Relaxed structures: AlAs/Si0.125Ge0.78125Sn0.09375 on Ge(110)

Each layer is strained to the substrate's lattice, and an alloy is one quasirandom cell.

Bulk Si0.125Ge0.78125Sn0.09375, strained in its (110) plane (25 Ge, 4 Si and 3 Sn atoms), relaxed in r2SCAN+rVV10:
32
Lattice="7.9903 0 0 0 11.3 0 0 0 8.1076" pbc="T T T"
Sn 4.006 5.577 0.934
Ge 0.018 0.017 1.002
Ge 3.976 0.017 1.043
Ge 1.907 4.125 1.007
Ge 6.097 4.095 1.036
Ge 0.009 5.638 1.022
Ge 1.986 9.916 1.004
Ge 6.005 9.913 0.999
Si 3.998 1.403 3.03
Ge 7.987 1.382 3.049
Si 5.981 2.697 2.973
Ge 0.03 7.084 3.034
Ge 2.009 2.808 3.083
Sn 3.972 7.153 3.122
Ge 1.895 8.628 3.066
Ge 6.098 8.571 3.054
Ge 3.974 0.013 5.034
Ge 0.026 0.013 5.079
Si 1.975 4.215 5.081
Sn 5.998 4.186 5.051
Ge 0.102 5.7 5.059
Si 1.971 9.944 5.069
Ge 6.023 9.934 5.073
Ge 3.874 5.627 5.16
Ge 3.971 7.152 7.022
Ge 0.022 1.361 7.087
Ge 3.971 1.385 7.101
Ge 1.963 2.811 7.054
Ge 0.02 7.07 7.099
Ge 6.006 8.501 7.069
Ge 1.98 8.555 7.063
Ge 6.022 2.707 7.161

A superlattice of the two layers (32 Al, 32 As, 50 Ge, 8 Si and 6 Sn atoms), relaxed in r2SCAN:
128
Lattice="7.9903 0 0 0 11.3 0 0 0 32.2707" pbc="T T T"
As 1.998 4.189 0.996
As 5.989 4.194 1.036
Al 0.005 5.621 0.967
Al 3.987 5.623 1.033
As 1.996 9.814 1.029
As 5.988 9.824 0.989
Al 0.011 11.232 1.02
Al 3.977 11.244 0.98
As 3.997 1.327 3.01
As 7.985 1.33 3.03
Al 1.996 2.734 2.988
Al 5.991 2.744 3.019
As 7.982 6.967 3.019
Al 1.995 8.364 3.01
Al 5.991 8.387 2.994
As 3.999 6.974 3.061
As 1.996 4.148 4.998
As 5.992 4.149 5.023
Al 3.995 5.558 5.039
Al 7.988 5.563 5.024
As 1.995 9.805 4.998
As 5.993 9.806 4.996
Al -0.001 11.219 5.023
Al 3.994 11.22 5.016
As 0.001 1.324 7.022
As 3.993 1.323 7.026
Al 1.996 2.738 7.007
Al 5.993 2.734 7.018
As 0 6.978 7.026
As 3.994 6.984 7.017
Al 1.996 8.397 7.008
Al 5.993 8.396 7.005
As 1.997 4.148 9.011
As 5.993 4.149 9.013
Al 0 5.566 9.032
Al 3.995 5.56 8.998
As 1.996 9.804 9.014
As 5.994 9.804 9.012
Al 0.001 11.219 9.023
Al 3.994 11.218 9.037
As 0.002 1.336 11.021
Al 2 2.747 11.023
Al 5.991 2.742 11.015
As 0.001 6.973 11.045
As 3.995 6.974 10.98
Al 2 8.385 11.009
Al 5.991 8.385 11.008
As 3.994 1.325 11.052
As 2.001 4.152 13.031
As 5.991 4.155 13.01
Al 3.996 5.566 12.969
As 1.998 9.79 13.01
As 5.996 9.794 13.006
Al 0.003 11.183 12.991
Al 0.001 5.561 13.056
Al 3.996 11.205 13.061
As 4.004 7.08 14.874
As 7.989 1.308 14.968
Al 1.967 2.737 15.041
Al 6.028 2.75 15.014
As 4.001 1.356 15.064
As 7.986 6.987 15.077
Al 1.985 8.441 15.06
Al 6.01 8.461 15.065
Ge 6.119 4.115 17.036
Sn 4.001 5.573 16.991
Ge 1.989 9.947 17.028
Ge 0.012 0.058 17.093
Ge 1.883 4.128 17.055
Ge 6.007 9.946 17.056
Ge 3.987 0.048 17.17
Ge 0.009 5.659 17.17
Si 5.979 2.798 19.023
Ge 0.001 1.491 19.105
Si 3.999 1.505 19.104
Ge 0.036 7.195 19.111
Sn 3.966 7.248 19.133
Ge 1.898 8.747 19.139
Ge 6.097 8.669 19.137
Ge 2.017 2.914 19.176
Ge 0.024 0.106 21.133
Ge 3.977 0.105 21.099
Sn 5.998 4.28 21.108
Ge 0.106 5.791 21.121
Si 1.974 10.04 21.149
Si 1.98 4.312 21.163
Ge 3.876 5.731 21.198
Ge 6.021 10.022 21.155
Ge 0.021 1.456 23.147
Ge 1.965 2.908 23.13
Ge 3.972 7.243 23.081
Ge 1.981 8.648 23.135
Ge 6.006 8.593 23.146
Ge 3.973 1.482 23.158
Ge 6.021 2.808 23.226
Ge 0.02 7.163 23.157
Sn 4.002 5.682 25.126
Ge 0.017 0.106 25.173
Ge 3.977 0.112 25.201
Ge 1.906 4.221 25.188
Ge 6.095 4.195 25.212
Ge 0.009 5.735 25.182
Ge 1.989 10.007 25.184
Ge 6.002 10.003 25.181
Si 5.983 2.79 27.145
Si 4 1.499 27.176
Ge 7.985 1.466 27.224
Ge 0.029 7.177 27.188
Ge 6.099 8.665 27.237
Ge 2.008 2.895 27.256
Sn 3.973 7.24 27.344
Ge 1.895 8.722 27.251
Ge 3.975 0.122 29.171
Si 1.977 4.312 29.242
Sn 6.003 4.275 29.228
Ge 0.105 5.795 29.202
Si 1.976 10.056 29.245
Ge 0.021 0.133 29.283
Ge 6.015 10.035 29.253
Ge 3.877 5.714 29.399
Ge 1.982 2.867 31.179
Ge 5.988 8.492 31.172
Ge 1.999 8.567 31.171
Ge 0.032 1.415 31.346
Ge 3.956 1.408 31.269
Ge 5.996 2.753 31.316
Ge 0.029 7.115 31.259
Ge 3.962 7.123 31.365
